Relaxed structures from a DFT study of gaseous Zn(NCO)2; name: bis(isocyanato)zinc

They can include metastable forms and fragments. An ion may have rearranged or come apart. Learned potentials proposed many of the starting structures.

The neutral form of Zn(NCO)2 (2 C, 2 N, 2 O and 1 Zn atoms, singlet), relaxed in ωB97X-D3(BJ):
7
pbc="F F F"
Zn 0.2 0.229 0.078
O 0.932 -0.088 -3.916
C 0.832 0.137 -2.772
N 0.759 0.402 -1.608
O -1.511 -0.574 3.69
C -0.92 -0.238 2.738
N -0.292 0.133 1.79

The cation of Zn(NCO)2 (2 C, 2 N, 2 O and 1 Zn atoms, charge +1, doublet), relaxed in ωB97X-D3(BJ):
7
pbc="F F F"
Zn -0.079 -0.123 -0.138
O 1.8 0.406 -3.608
C 1.14 0.094 -2.713
N 0.42 -0.275 -1.81
O -1.479 -0.001 3.866
C -1.101 -0.034 2.777
N -0.701 -0.068 1.625

The anion of Zn(NCO)2 (2 C, 2 N, 2 O and 1 Zn atoms, charge -1, doublet), relaxed in ωB97X-D3(BJ):
7
pbc="F F F"
Zn -0.98 -0.146 -0.262
O 1.289 0.303 -3.79
C 0.853 0.208 -2.681
N 0.449 0.117 -1.568
O -0.7 -0.227 3.946
C -0.547 -0.163 2.762
N -0.364 -0.092 1.592
